Relaxed structures: P63/mcm Sc5Si3(10-10) on P-3m1 La2O2Se(01-11)

2 cells of Sc5Si3(10-10) on 3 of La2O2Se(01-11), with [1-21-3] along [10-1-1]; the film is strained by +4.9% and +1.2% in the plane and −0.9% along its normal. The learned potential PET-MAD placed the film on the substrate, for up to three pairs of terminations. DFT then relaxed up to 6 Å on each side of the interface, with the rest of the substrate held and the rest of the film rigid, and the same atoms of each slab alone.

The interface (36 La, 36 O, 40 Sc, 18 Se and 24 Si atoms), relaxed in r2SCAN+rVV10:
154
Lattice="6.111 7.9754 0 -6.111 7.9754 0 0 0 44.8" pbc="T T F"
O -0.003 3.3 7.044
O -2.04 11.276 7.044
O 2.034 11.276 7.044
Se -2.039 7.755 7.528
Se 2.035 7.755 7.528
Se -0.002 15.73 7.528
La -4.08 10.214 7.568
La -0.006 10.214 7.568
La 4.068 10.214 7.568
La -4.076 5.404 7.954
La -0.002 5.404 7.954
La 4.072 5.404 7.954
O -2.038 4.385 8.722
O 2.036 4.385 8.722
O 0 12.36 8.722
O -4.076 9.692 9.911
O -0.002 9.692 9.911
O 4.072 9.692 9.911
La -0.004 0.635 10.664
La -2.041 8.611 10.664
La 2.033 8.611 10.664
Se -4.076 6.25 10.859
Se -0.002 6.25 10.859
Se 4.072 6.25 10.859
La -2.038 3.863 11.026
La 2.036 3.863 11.026
La -0.001 11.839 11.026
O 0 2.789 11.749
O -2.037 10.764 11.749
O 2.037 10.764 11.749
O 0 0.161 13.076
O -2.037 8.137 13.076
O 2.037 8.137 13.076
La -4.074 7.051 13.852
La 0 7.051 13.852
La 4.074 7.051 13.852
Se -2.037 4.683 13.995
Se 2.037 4.683 13.995
Se 0 12.658 13.995
La 0 2.314 14.138
La -2.037 10.289 14.138
La 2.037 10.289 14.138
O -4.074 9.204 14.914
O 0 9.204 14.914
O 4.074 9.204 14.914
O -4.074 6.576 16.24
O 0 6.576 16.24
O 4.074 6.576 16.24
La -2.037 5.49 17.016
La 2.037 5.49 17.016
La 0 13.466 17.016
Se 0 3.122 17.159
Se -2.037 11.097 17.159
Se 2.037 11.097 17.159
La -4.074 8.728 17.302
La 0 8.728 17.302
La 4.074 8.728 17.302
O -2.037 7.643 18.078
O 2.037 7.643 18.078
O 0 15.618 18.078
O -2.036 5.031 19.426
O 2.009 5.013 19.377
O 0.029 12.988 19.378
La -2.036 11.891 20.077
La -0.02 3.947 20.22
La 2.059 11.922 20.22
Se -4.086 9.531 20.321
Se 0.014 9.532 20.322
La 2.028 7.187 20.447
Se 4.075 9.549 20.419
La 0.011 15.163 20.447
La -2.036 7.155 20.509
O 4.075 6.112 21.09
O -4.116 6.115 21.276
O 0.045 6.115 21.276
O -2.034 11.375 22.406
O -0.042 3.519 22.603
O 2.082 11.494 22.603
La -4.086 10.384 23.265
La 0.015 10.385 23.268
La 4.076 5.527 23.384
Se -2.035 7.876 23.5
La -4.2 5.601 23.714
La 0.131 5.6 23.715
Se 2.141 8.038 23.702
Se 6.011 8.038 23.7
La 4.076 10.452 23.65
O 2.189 4.529 24.27
O -0.147 12.509 24.271
O -2.032 4.92 25.165
Sc 0.769 1.114 26.146
Sc -2.035 7.077 26.093
Sc 4.067 7.255 26.096
Sc 1.266 9.091 26.147
Sc 2.47 4.231 26.347
Sc -0.425 12.218 26.348
Sc -0.594 4.168 26.737
Si -2.022 9.801 26.727
Sc 2.637 12.137 26.736
Si 4.079 9.704 26.93
Si -4.966 6.554 26.959
Si 0.913 6.553 26.96
Si 1.081 2.608 28.403
Si 4.073 5.721 28.366
Si 0.955 10.585 28.403
Si -2.039 5.757 28.477
Sc 2.545 8.13 28.825
Sc 5.61 8.123 28.823
Sc -3.547 8.17 28.809
Sc -0.518 8.161 28.81
Sc -2.029 11.164 29.343
Sc -2.03 3.189 29.448
Sc 1.07 5.135 29.441
Sc 0.983 13.111 29.442
Sc 1.024 2.241 31.071
Sc -2.032 6.102 31.071
Sc 4.079 6.102 31.071
Si -5.087 7.33 31.07
Si 1.024 7.33 31.07
Si -2.034 8.988 31.07
Si 4.077 8.988 31.07
Sc 1.024 10.216 31.071
Sc -2.033 3.215 32.698
Sc 1.023 5.129 32.699
Sc -2.033 11.19 32.698
Sc 1.023 13.104 32.699
Sc -3.558 8.158 33.315
Sc -0.503 8.161 33.315
Sc 2.553 8.158 33.315
Sc 5.608 8.161 33.315
Si 1.027 2.588 33.724
Si -2.033 5.757 33.721
Si 4.078 5.757 33.721
Si 1.027 10.563 33.724
Si 1.024 6.609 35.203
Si -2.029 9.712 35.209
Si 4.082 9.712 35.209
Si 1.024 14.584 35.203
Sc -0.504 4.171 35.542
Sc 2.552 4.173 35.549
Sc -0.504 12.146 35.542
Sc 2.552 12.148 35.549
Sc -2.035 7.175 36.147
Sc 4.076 7.175 36.147
Sc -5.086 9.146 36.146
Sc 1.025 9.146 36.146
Si 1.016 3.208 37.727
Si -2.027 5.137 37.722
Si 1.016 11.183 37.727
Si -2.027 13.112 37.722
Sc 1.012 5.876 37.825
Sc -2.033 10.449 37.829
Sc 4.079 10.449 37.829
Sc 1.012 13.851 37.825

The strained slab of P63/mcm Sc5Si3(10-10) alone (40 Sc and 24 Si atoms), relaxed in r2SCAN+rVV10:
64
Lattice="6.111 7.9754 0 -6.111 7.9754 0 0 0 25.6" pbc="T T F"
Sc -2.039 7.147 6.947
Sc 4.071 7.148 6.948
Sc -5.099 9.252 6.948
Sc 1.014 9.252 6.948
Sc -0.502 4.22 7.498
Sc 2.554 4.204 7.497
Sc -0.501 12.194 7.5
Sc 2.554 12.182 7.496
Si -5.08 6.655 7.612
Si 1.033 6.655 7.612
Si -2.022 9.745 7.613
Si 4.088 9.745 7.612
Si 1.021 2.652 9.251
Si -2.036 5.771 9.251
Si 4.075 5.771 9.251
Si 1.023 10.628 9.251
Sc -3.558 8.204 9.615
Sc -0.502 8.195 9.616
Sc 2.553 8.204 9.616
Sc 5.609 8.194 9.617
Sc -2.027 3.224 10.249
Sc 1.031 5.198 10.249
Sc -2.027 11.2 10.25
Sc 1.032 13.174 10.25
Sc 1.028 2.281 11.896
Sc -2.028 6.141 11.896
Sc 4.083 6.142 11.896
Si -5.083 7.37 11.896
Si 1.028 7.37 11.896
Si -2.03 9.028 11.895
Si 4.081 9.028 11.895
Sc 1.028 10.256 11.896
Sc -2.029 3.255 13.523
Sc 1.027 5.169 13.524
Sc -2.029 11.23 13.523
Sc 1.027 13.144 13.524
Sc -3.554 8.198 14.14
Sc -0.499 8.2 14.14
Sc 2.557 8.198 14.14
Sc 5.612 8.2 14.14
Si 1.031 2.628 14.549
Si -2.029 5.797 14.547
Si 4.082 5.797 14.547
Si 1.031 10.603 14.549
Si -5.083 6.649 16.028
Si 1.028 6.649 16.028
Si -2.025 9.752 16.035
Si 4.085 9.752 16.035
Sc -0.5 4.211 16.367
Sc 2.556 4.213 16.375
Sc -0.5 12.186 16.367
Sc 2.556 12.188 16.375
Sc -2.031 7.215 16.972
Sc 4.08 7.215 16.972
Sc -5.082 9.186 16.971
Sc 1.028 9.186 16.971
Si -2.023 5.177 18.547
Si -2.023 13.152 18.547
Si 1.019 3.247 18.552
Si 1.019 11.223 18.552
Sc 1.016 5.916 18.651
Sc -2.029 10.489 18.655
Sc 4.083 10.489 18.655
Sc 1.016 13.891 18.651

The interface (36 La, 36 O, 40 Sc, 18 Se and 24 Si atoms), relaxed in r2SCAN+rVV10:
154
Lattice="6.111 7.9754 0 -6.111 7.9754 0 0 0 44.8" pbc="T T F"
O -0.003 3.3 6.945
O -2.04 11.276 6.945
O 2.034 11.276 6.945
Se -2.039 7.755 7.43
Se 2.035 7.755 7.43
Se -0.002 15.73 7.43
La -4.08 10.214 7.469
La -0.006 10.214 7.469
La 4.068 10.214 7.469
La -4.076 5.404 7.855
La -0.002 5.404 7.855
La 4.072 5.404 7.855
O -2.038 4.385 8.623
O 2.036 4.385 8.623
O 0 12.36 8.623
O -4.076 9.692 9.813
O -0.002 9.692 9.813
O 4.072 9.692 9.813
La -0.004 0.635 10.566
La -2.041 8.611 10.566
La 2.033 8.611 10.566
Se -4.076 6.25 10.76
Se -0.002 6.25 10.76
Se 4.072 6.25 10.76
La -2.038 3.863 10.927
La 2.036 3.863 10.927
La -0.001 11.839 10.927
O 0 2.789 11.651
O -2.037 10.764 11.651
O 2.037 10.764 11.651
O 0 0.161 12.977
O -2.037 8.137 12.977
O 2.037 8.137 12.977
La -4.074 7.051 13.753
La 0 7.051 13.753
La 4.074 7.051 13.753
Se -2.037 4.683 13.896
Se 2.037 4.683 13.896
Se 0 12.658 13.896
La 0 2.314 14.039
La -2.037 10.289 14.039
La 2.037 10.289 14.039
O -4.074 9.204 14.815
O 0 9.204 14.815
O 4.074 9.204 14.815
O -4.074 6.576 16.142
O 0 6.576 16.142
O 4.074 6.576 16.142
La -2.037 5.49 16.917
La 2.037 5.49 16.917
La 0 13.466 16.917
Se 0 3.122 17.06
Se -2.037 11.097 17.06
Se 2.037 11.097 17.06
La -4.074 8.728 17.203
La 0 8.728 17.203
La 4.074 8.728 17.203
O -2.037 7.643 17.979
O 2.037 7.643 17.979
O 0 15.618 17.979
O -2.077 5.014 19.292
O 2.028 5.035 19.295
O 0.035 12.988 19.298
La -0.041 3.958 20.046
La -2.004 11.935 20.056
La 2.03 11.892 20.113
Se -4.078 9.582 20.162
Se 0.004 9.508 20.263
Se 4.06 9.512 20.253
La 2.038 7.132 20.38
La -2.11 7.187 20.371
La 0.057 15.161 20.387
O -0.105 6.174 21.077
O 4.16 6.17 21.076
O -4.071 6.039 21.207
O -0.176 3.429 22.355
O -1.874 11.404 22.36
O 2.013 11.41 22.52
O 2.024 4.908 22.764
La -4.097 10.569 22.986
La -0.052 10.321 23.272
La 4.107 10.319 23.251
La 0.014 5.719 23.361
La 4.045 5.707 23.395
Se -5.93 7.986 23.518
Se -2.227 8.016 23.506
Se 2.028 8.052 23.607
La -4.096 5.474 23.663
O -1.862 4.577 24.271
O -0.195 12.534 24.342
Sc -3.534 8.555 25.988
Si 2.373 3.331 26.15
Sc -1.52 4.221 26.192
Sc 2.159 8.629 26.198
Sc -0.707 12.096 26.22
Si -1.16 1.547 26.328
Si -0.785 9.427 26.401
Si 2.041 11.287 26.466
Sc 2.261 5.376 27.873
Sc 5.124 7.431 27.911
Sc -3.997 5.412 27.993
Sc -0.942 7.37 27.965
Sc 0.602 2.431 28.245
Sc -2.421 10.374 28.484
Sc 0.607 10.353 28.612
Sc 3.634 10.368 28.624
Si -3.971 7.986 28.748
Si 2.147 7.906 28.837
Si -0.918 12.861 28.849
Si -0.966 4.839 28.855
Si 2.095 3.972 30.286
Si -0.953 8.815 30.344
Si 5.277 8.837 30.31
Si 2.115 11.97 30.362
Sc -2.457 6.409 30.742
Sc 0.604 6.399 30.718
Sc 3.665 6.414 30.729
Sc 0.607 14.39 30.732
Sc -0.923 3.375 31.349
Sc -3.979 9.435 31.349
Sc 2.132 9.435 31.349
Sc -0.923 11.35 31.349
Sc 2.131 4.348 32.978
Si -0.924 5.576 32.977
Si -3.982 7.234 32.977
Si 2.129 7.234 32.977
Sc -0.924 8.463 32.978
Sc 5.187 8.463 32.978
Sc 2.131 12.323 32.978
Si -0.924 13.552 32.977
Sc -0.929 3.402 34.609
Sc -3.984 9.41 34.611
Sc 2.127 9.41 34.611
Sc -0.929 11.378 34.609
Sc -2.451 6.409 35.244
Sc 0.606 6.403 35.248
Sc 3.66 6.409 35.244
Sc 0.606 14.379 35.248
Si 2.136 3.991 35.621
Si -0.921 8.824 35.623
Si 5.19 8.824 35.623
Si 2.136 11.966 35.621
Si -0.928 4.845 37.226
Si -3.977 7.965 37.233
Si 2.134 7.966 37.233
Si -0.928 12.82 37.226
Sc 0.603 2.424 37.358
Sc -2.451 10.389 37.357
Sc 0.602 10.399 37.358
Sc 3.66 10.389 37.357
Sc -3.97 5.352 37.928
Sc 2.141 5.352 37.928
Sc -0.921 7.462 37.927
Sc 5.19 7.462 37.927

The strained slab of P63/mcm Sc5Si3(10-10) alone (40 Sc and 24 Si atoms), relaxed in r2SCAN+rVV10:
64
Lattice="6.111 7.9754 0 -6.111 7.9754 0 0 0 25.6" pbc="T T F"
Sc -0.74 4.116 6.919
Sc -4.231 8.787 6.919
Sc 1.857 8.788 6.918
Sc -0.72 12.091 6.918
Si -0.916 1.491 7.067
Si 2.057 3.436 7.067
Si -0.927 9.468 7.068
Si 2.066 11.41 7.067
Sc -4.065 5.453 8.686
Sc 2.03 5.454 8.684
Sc -0.906 7.449 8.686
Sc 5.221 7.448 8.684
Sc -2.487 10.447 9.172
Sc 3.626 10.431 9.171
Sc 0.57 2.464 9.298
Sc 0.57 10.44 9.301
Si -0.936 4.898 9.529
Si -4.036 8.004 9.529
Si 2.065 8.004 9.528
Si -0.926 12.874 9.528
Si 2.131 4.031 11.065
Si -0.995 8.874 11.065
Si 5.121 8.871 11.065
Si 2.136 12.004 11.064
Sc 3.625 6.452 11.448
Sc -2.486 6.452 11.457
Sc 0.568 6.451 11.47
Sc 0.571 14.425 11.47
Sc -0.957 3.421 12.082
Sc -4.013 9.481 12.082
Sc 2.098 9.481 12.082
Sc -0.957 11.396 12.082
Sc 2.097 4.394 13.711
Si -0.958 5.622 13.71
Si -4.016 7.28 13.71
Si 2.095 7.28 13.71
Sc -0.958 8.508 13.711
Sc 5.153 8.508 13.711
Sc 2.097 12.369 13.711
Si -0.958 13.598 13.71
Sc -0.963 3.448 15.342
Sc -4.018 9.456 15.344
Sc 2.093 9.456 15.344
Sc -0.963 11.424 15.342
Sc 0.572 6.449 15.981
Sc -2.485 6.455 15.977
Sc 3.626 6.455 15.977
Sc 0.572 14.425 15.981
Si 2.102 4.037 16.354
Si -0.955 8.87 16.356
Si 5.156 8.87 16.356
Si 2.102 12.012 16.354
Si -0.962 4.891 17.959
Si -4.011 8.011 17.966
Si 2.1 8.011 17.966
Si -0.962 12.866 17.959
Sc 0.569 2.47 18.091
Sc -2.485 10.435 18.09
Sc 0.569 10.445 18.091
Sc 3.626 10.435 18.09
Sc -4.004 5.398 18.661
Sc 2.107 5.398 18.661
Sc -0.955 7.508 18.66
Sc 5.156 7.508 18.66

The interface (36 La, 36 O, 40 Sc, 18 Se and 24 Si atoms), relaxed in r2SCAN+rVV10:
154
Lattice="6.111 7.9754 0 -6.111 7.9754 0 0 0 44.8" pbc="T T F"
O -0.003 3.3 6.782
O -2.04 11.276 6.782
O 2.034 11.276 6.782
Se -2.039 7.755 7.267
Se 2.035 7.755 7.267
La -4.08 10.214 7.306
La -0.006 10.214 7.306
La 4.068 10.214 7.306
Se -0.002 15.73 7.267
La -4.076 5.404 7.692
La -0.002 5.404 7.692
La 4.072 5.404 7.692
O -2.038 4.385 8.46
O 2.036 4.385 8.46
O 0 12.36 8.46
O -4.076 9.692 9.65
O -0.002 9.692 9.65
O 4.072 9.692 9.65
La -0.004 0.635 10.402
La -2.041 8.611 10.402
La 2.033 8.611 10.402
Se -4.076 6.25 10.597
Se -0.002 6.25 10.597
Se 4.072 6.25 10.597
La -2.038 3.863 10.764
La 2.036 3.863 10.764
La -0.001 11.839 10.764
O 0 2.789 11.488
O -2.037 10.764 11.488
O 2.037 10.764 11.488
O 0 0.161 12.814
O -2.037 8.137 12.814
O 2.037 8.137 12.814
La -4.074 7.051 13.59
La 0 7.051 13.59
La 4.074 7.051 13.59
Se -2.037 4.683 13.733
Se 2.037 4.683 13.733
Se 0 12.658 13.733
La 0 2.314 13.876
La -2.037 10.289 13.876
La 2.037 10.289 13.876
O -4.074 9.204 14.652
O 0 9.204 14.652
O 4.074 9.204 14.652
O -4.074 6.576 15.978
O 0 6.576 15.978
O 4.074 6.576 15.978
La -2.037 5.49 16.754
La 2.037 5.49 16.754
La 0 13.466 16.754
Se 0 3.122 16.897
Se -2.037 11.097 16.897
Se 2.037 11.097 16.897
La -4.074 8.728 17.04
La 0 8.728 17.04
La 4.074 8.728 17.04
O -2.037 7.643 17.816
O 2.037 7.643 17.816
O 0 15.618 17.816
O -2.066 4.995 19.131
O 2.055 4.992 19.129
O -0.001 12.989 19.156
La -0.006 3.905 19.883
La -2.033 11.904 19.947
Se -0.003 9.54 20.044
La 2.025 11.908 19.953
Se -4.08 9.543 20.119
Se 4.069 9.544 20.115
La -2.05 7.173 20.184
La 2.042 7.172 20.18
La -0.006 15.136 20.228
O -0.006 6.075 20.91
O -4.072 6.087 20.986
O 4.064 6.082 20.981
O -0.02 3.432 22.251
O -1.931 11.466 22.395
O 1.914 11.476 22.418
Se 2.03 7.975 23.127
La -0.01 10.181 23.057
La 0.004 5.636 23.239
Se -2.044 7.982 23.154
La -4.134 10.326 23.166
La 4.118 10.356 23.17
Se -0.017 15.852 23.309
La -4.008 5.681 23.391
La 3.98 5.658 23.382
O 1.949 4.52 24.087
O -1.974 4.574 24.116
O 0.026 13.261 25.27
Si -0.135 2.179 25.951
Sc 1.66 4.383 26.137
Sc -1.583 4.517 26.147
Si 3.181 6.749 26.188
Si -3.246 6.816 26.209
Si 0.157 10.023 26.153
Sc -0.003 15.264 26.189
Sc -1.379 12.402 26.585
Sc 1.492 12.448 26.623
Sc -2.671 9.379 26.897
Sc 0.304 7.402 26.98
Sc 3.158 9.392 26.981
Sc 0.052 2.42 28.614
Si 0.086 5.271 28.641
Sc 3.144 6.443 28.73
Sc -2.863 6.45 28.715
Sc 0.114 10.325 28.728
Si -3.037 11.485 28.653
Si 3.215 11.539 28.67
Si 0.042 13.301 28.737
Sc 0.104 7.436 30.308
Sc -2.949 9.383 30.331
Sc 3.138 9.385 30.319
Sc 0.053 15.44 30.317
Sc -1.424 4.422 30.93
Sc 1.608 4.415 30.918
Sc -1.451 12.391 30.901
Sc 1.622 12.415 30.887
Si 0.094 2.02 31.359
Si -2.963 6.833 31.36
Si 3.148 6.833 31.36
Si 0.094 9.996 31.359
Si 0.093 6.008 32.752
Si -2.964 10.821 32.752
Si 3.147 10.821 32.752
Si 0.093 13.983 32.752
Sc -4.489 8.412 33.185
Sc -1.434 8.415 33.181
Sc 1.622 8.412 33.185
Sc 4.677 8.415 33.181
Sc 0.094 3.486 33.787
Sc -2.957 5.368 33.787
Sc 3.154 5.368 33.787
Sc 0.094 11.461 33.787
Si 0.089 1.338 35.411
Sc 0.094 6.366 35.423
Si -2.964 7.511 35.413
Si 3.147 7.511 35.413
Si 0.089 9.314 35.411
Sc -2.963 10.461 35.423
Sc 3.148 10.461 35.423
Sc 0.094 14.341 35.423
Sc 0.08 3.519 37.177
Sc -2.98 5.328 37.18
Sc 3.131 5.328 37.18
Sc 0.08 11.494 37.177
Sc -4.491 8.42 37.553
Sc -1.432 8.411 37.557
Sc 1.62 8.42 37.553
Sc 4.679 8.411 37.557
Si 0.109 6.157 38.059
Si -2.952 10.668 38.059
Si 3.159 10.668 38.059
Si 0.109 14.132 38.059

The strained slab of P63/mcm Sc5Si3(10-10) alone (40 Sc and 24 Si atoms), relaxed in r2SCAN+rVV10:
64
Lattice="6.111 7.9754 0 -6.111 7.9754 0 0 0 25.6" pbc="T T F"
Si -0.129 2.228 6.794
Si -3.185 6.694 6.793
Si 2.926 6.696 6.793
Si -0.133 10.204 6.793
Sc 1.561 4.386 7.311
Sc -1.493 4.538 7.319
Sc 1.56 12.36 7.31
Sc -1.494 12.514 7.316
Sc 0.279 7.554 7.677
Sc -2.779 9.343 7.679
Sc 3.336 9.343 7.68
Sc 0.279 15.528 7.676
Sc 0.072 2.397 9.431
Si 0.081 5.367 9.432
Sc -2.996 6.525 9.432
Sc 3.119 6.525 9.432
Sc 0.067 10.373 9.431
Si -2.98 11.532 9.432
Si 3.13 11.532 9.432
Si 0.081 13.341 9.432
Sc 0.045 7.499 11.062
Sc -3.009 9.399 11.062
Sc 3.102 9.399 11.062
Sc 0.046 15.474 11.062
Sc -1.464 4.462 11.646
Sc -1.463 12.438 11.648
Sc 1.592 4.461 11.651
Sc 1.592 12.436 11.651
Si 0.07 2.055 12.105
Si -2.987 6.868 12.105
Si 3.124 6.868 12.105
Si 0.07 10.031 12.105
Si 0.069 6.043 13.498
Si -2.988 10.856 13.497
Si 3.123 10.856 13.497
Si 0.069 14.018 13.498
Sc -4.513 8.447 13.93
Sc 1.598 8.447 13.93
Sc -1.458 8.45 13.927
Sc 4.652 8.45 13.927
Sc 0.07 3.521 14.532
Sc -2.981 5.403 14.533
Sc 3.13 5.403 14.533
Sc 0.07 11.496 14.532
Si 0.065 1.373 16.157
Sc 0.07 6.401 16.169
Si -2.988 7.546 16.159
Si 3.123 7.546 16.159
Si 0.065 9.349 16.157
Sc -2.987 10.496 16.169
Sc 3.124 10.496 16.169
Sc 0.07 14.376 16.169
Sc 0.056 3.554 17.923
Sc -3.004 5.363 17.926
Sc 3.107 5.363 17.926
Sc 0.056 11.529 17.923
Sc -1.456 8.445 18.303
Sc 4.655 8.445 18.303
Sc -4.515 8.455 18.298
Sc 1.596 8.455 18.298
Si 0.085 6.192 18.804
Si -2.976 10.703 18.805
Si 3.135 10.703 18.805
Si 0.085 14.167 18.804
